Relaxed structures: P63/mmc Re(10-11) on P-3c1 Mg4Nb2O9(0001)

5 cells of Re(10-11) on 3 of Mg4Nb2O9(0001), with [11-2-3] along [11-20]; the film is strained by +3.4% and −4.4% in the plane and +0.9% along its normal. The learned potential PET-MAD placed the film on the substrate, for up to three pairs of terminations. DFT then relaxed up to 6 Å on each side of the interface, with the rest of the substrate held and the rest of the film rigid, and the same atoms of each slab alone.

The interface (Mg36Nb18O81Re60), relaxed in r2SCAN+rVV10:
195
Lattice="5.1378 0 0 -2.5689 13.3485 0 0 0 44.8" pbc="T T F"
Mg -0.002 2.964 6.66
Mg 2.567 7.414 6.66
Mg -0.002 11.863 6.66
O 1.679 0.129 7.009
O 4.184 1.386 7.006
O 1.841 2.925 7.01
O 4.248 4.578 7.009
O 1.615 5.835 7.006
O -0.728 7.375 7.01
O 1.679 9.027 7.009
O -0.954 10.285 7.006
O 1.841 11.824 7.01
Nb 2.567 4.447 7.823
Nb -0.002 8.896 7.823
Nb 2.567 13.346 7.823
Mg 2.568 1.481 8.395
Mg -0.001 5.93 8.395
Mg 2.568 10.38 8.395
O 0.744 1.305 9.322
O 3.324 3.15 9.325
O 1.064 4.442 9.323
O 3.313 5.754 9.322
O 0.755 7.6 9.325
O -1.505 8.891 9.323
O 0.744 10.204 9.322
O -1.814 12.049 9.325
O 1.064 13.341 9.323
Mg -0.001 2.966 10.188
Mg 2.568 7.415 10.188
Mg -0.001 11.865 10.188
Nb 0 0 10.831
Nb 2.569 4.449 10.831
Nb 0 8.899 10.831
O 4.391 1.55 11.643
O 1.6 3.028 11.643
O 4.285 4.321 11.643
O 1.822 5.999 11.643
O -0.969 7.477 11.643
O 1.716 8.771 11.643
O -0.747 10.449 11.643
O 1.6 11.927 11.643
O -0.853 13.22 11.643
Mg 2.569 1.483 12.592
Mg 0 5.933 12.592
Mg 2.569 10.382 12.592
Mg 0 2.966 13.048
Mg 2.569 7.416 13.048
Mg 0 11.865 13.048
O 3.422 0.128 13.996
O 0.969 1.422 13.996
O 3.316 2.9 13.996
O 0.853 4.578 13.996
O 3.538 5.871 13.996
O 0.747 7.349 13.996
O -1.716 9.027 13.996
O 0.969 10.321 13.996
O -1.822 11.799 13.996
Nb 0 0 14.796
Nb 2.569 4.449 14.796
Nb 0 8.899 14.796
Mg 2.569 1.483 15.487
Mg 0 5.933 15.487
Mg 2.569 10.382 15.487
O 1.491 0 16.305
O 4.392 1.291 16.305
O 1.823 3.158 16.305
O 4.06 4.449 16.305
O 1.823 5.741 16.305
O -0.745 7.608 16.305
O 1.491 8.899 16.305
O -0.745 10.19 16.305
O 1.823 12.057 16.305
Mg 0 2.966 17.122
Mg 2.569 7.416 17.122
Mg 0 11.865 17.122
Nb 0 0 17.813
Nb 2.569 4.449 17.813
Nb 0 8.899 17.813
O 0.747 1.55 18.613
O 3.538 3.028 18.613
O 0.853 4.321 18.613
O 3.316 5.999 18.613
O 0.969 7.477 18.613
O 3.422 8.771 18.613
O 0.747 10.449 18.613
O -1.6 11.927 18.613
O 0.853 13.22 18.613
Mg 2.569 1.483 19.561
Mg 0 5.933 19.561
Mg 2.569 10.382 19.561
Mg 0 2.966 20.017
Mg 2.569 7.416 20.017
Mg 0 11.865 20.017
O 1.716 0.128 20.966
O 4.169 1.422 20.966
O 1.822 2.9 20.966
O -0.853 4.578 20.966
O 1.6 5.871 20.966
O -0.747 7.349 20.966
O 1.716 9.027 20.966
O -0.969 10.321 20.966
O 1.822 11.799 20.966
Nb 5.134 0.011 21.887
Nb -0.004 8.886 21.863
Nb 2.58 4.478 21.972
Mg 0.011 5.92 22.131
Mg 2.557 1.516 22.171
Mg 2.566 10.377 22.18
O 3.491 5.766 23.222
O 0.993 4.606 23.288
O 0.687 7.516 23.338
O -1.514 9.013 23.331
O 0.888 10.16 23.334
O -1.972 11.941 23.34
O 3.568 0.157 23.373
O 0.826 1.234 23.357
O 3.209 3.006 23.358
Mg -0.027 3.032 24.01
Mg 2.6 7.35 24.114
Mg -0.031 11.855 24.062
Mg 2.526 1.453 24.631
Mg 0.053 5.896 24.565
Mg 2.543 10.421 24.651
Nb 0.023 8.867 25.054
Nb 5.065 0.032 25.19
O -0.969 7.278 25.427
O -0.842 10.52 25.42
O -0.747 13.138 25.443
O 1.381 2.742 25.452
O -0.671 4.396 25.516
O 1.877 8.832 25.49
O 1.483 11.793 25.528
Nb 2.526 4.353 25.641
O 1.761 6.12 25.568
O 4.13 1.665 25.78
Re 0.633 2.063 27.327
Re -0.232 4.645 27.531
Re -0.694 7.425 27.503
Re -0.93 10.162 27.485
Re -1.187 12.825 27.5
Re 1.693 9.092 27.631
Re 1.385 11.867 27.649
Re 1.963 6.421 27.733
Re 3.346 1.326 27.867
Re 2.481 3.833 28.057
Re 4.972 0.345 29.533
Re 4.506 3.024 29.596
Re 3.811 5.734 29.597
Re 3.348 8.398 29.581
Re 2.905 11.042 29.564
Re 0.329 10.278 29.741
Re 0.745 7.623 29.754
Re -0.142 12.922 29.808
Re 1.776 2.196 29.955
Re 1.223 4.975 29.967
Re 3.636 1.386 31.707
Re 3.04 4.045 31.69
Re 2.507 6.774 31.716
Re 2.039 9.429 31.704
Re 1.585 12.076 31.709
Re 1.012 0.62 32.006
Re -0.119 5.986 32.003
Re -0.532 8.655 31.976
Re -1.017 11.302 31.98
Re 0.452 3.308 32.06
Re 2.209 2.412 33.821
Re 1.695 5.082 33.821
Re 1.181 7.752 33.821
Re 0.667 10.421 33.821
Re 0.153 13.091 33.821
Re 4.747 1.665 34.139
Re 4.234 4.335 34.139
Re 3.72 7.005 34.139
Re 3.206 9.675 34.139
Re 2.692 12.344 34.139
Re 1.398 0.831 36.003
Re 0.885 3.501 36.003
Re 0.371 6.171 36.003
Re -0.143 8.84 36.003
Re -0.657 11.51 36.003
Re 3.919 0.054 36.254
Re 3.406 2.724 36.254
Re 2.892 5.394 36.254
Re 2.378 8.064 36.254
Re 1.864 10.733 36.254
Re 0.019 1.948 38.056
Re -0.495 4.617 38.056
Re -1.009 7.287 38.056
Re -1.523 9.957 38.056
Re -2.036 12.627 38.056
Re 2.626 0.974 38.3
Re 2.113 3.643 38.3
Re 1.599 6.313 38.3
Re 1.085 8.983 38.3
Re 0.571 11.652 38.3

The strained slab of P63/mmc Re(10-11) alone (Re60), relaxed in r2SCAN+rVV10:
60
Lattice="5.1378 0 0 -2.5689 13.3485 0 0 0 24" pbc="T T F"
Re 0.573 2.05 6.607
Re 0.036 4.721 6.601
Re -0.459 7.386 6.608
Re -0.982 10.062 6.602
Re -1.501 12.725 6.604
Re 3.173 1.094 6.871
Re 2.663 3.766 6.868
Re 2.136 6.431 6.87
Re 1.64 9.106 6.869
Re 1.111 11.771 6.868
Re 4.884 0.335 8.685
Re 4.368 3.003 8.682
Re 3.858 5.675 8.685
Re 3.34 8.342 8.683
Re 2.83 11.013 8.684
Re 1.725 2.22 8.91
Re 1.21 4.889 8.906
Re 0.697 7.56 8.91
Re 0.183 10.228 8.908
Re -0.331 12.899 8.906
Re 3.54 1.371 10.78
Re 3.027 4.041 10.779
Re 2.511 6.71 10.78
Re 1.999 9.38 10.78
Re 1.484 12.049 10.779
Re 0.942 0.6 11.088
Re 0.427 3.27 11.087
Re -0.085 5.939 11.088
Re -0.6 8.609 11.088
Re -1.114 11.278 11.087
Re 2.163 2.385 12.898
Re 1.65 5.054 12.898
Re 1.136 7.724 12.898
Re 0.622 10.394 12.898
Re 0.108 13.063 12.898
Re 4.702 1.638 13.216
Re 4.189 4.307 13.216
Re 3.675 6.977 13.216
Re 3.161 9.647 13.216
Re 2.647 12.316 13.216
Re 1.353 0.804 15.08
Re 0.839 3.473 15.08
Re 0.326 6.143 15.08
Re -0.188 8.813 15.08
Re -0.702 11.482 15.08
Re 3.874 0.027 15.33
Re 3.36 2.696 15.33
Re 2.847 5.366 15.33
Re 2.333 8.036 15.33
Re 1.819 10.706 15.33
Re -0.026 1.92 17.133
Re -0.54 4.59 17.133
Re -1.054 7.259 17.133
Re -1.568 9.929 17.133
Re -2.082 12.599 17.133
Re 2.581 0.946 17.377
Re 2.068 3.616 17.377
Re 1.554 6.285 17.377
Re 1.04 8.955 17.377
Re 0.526 11.625 17.377
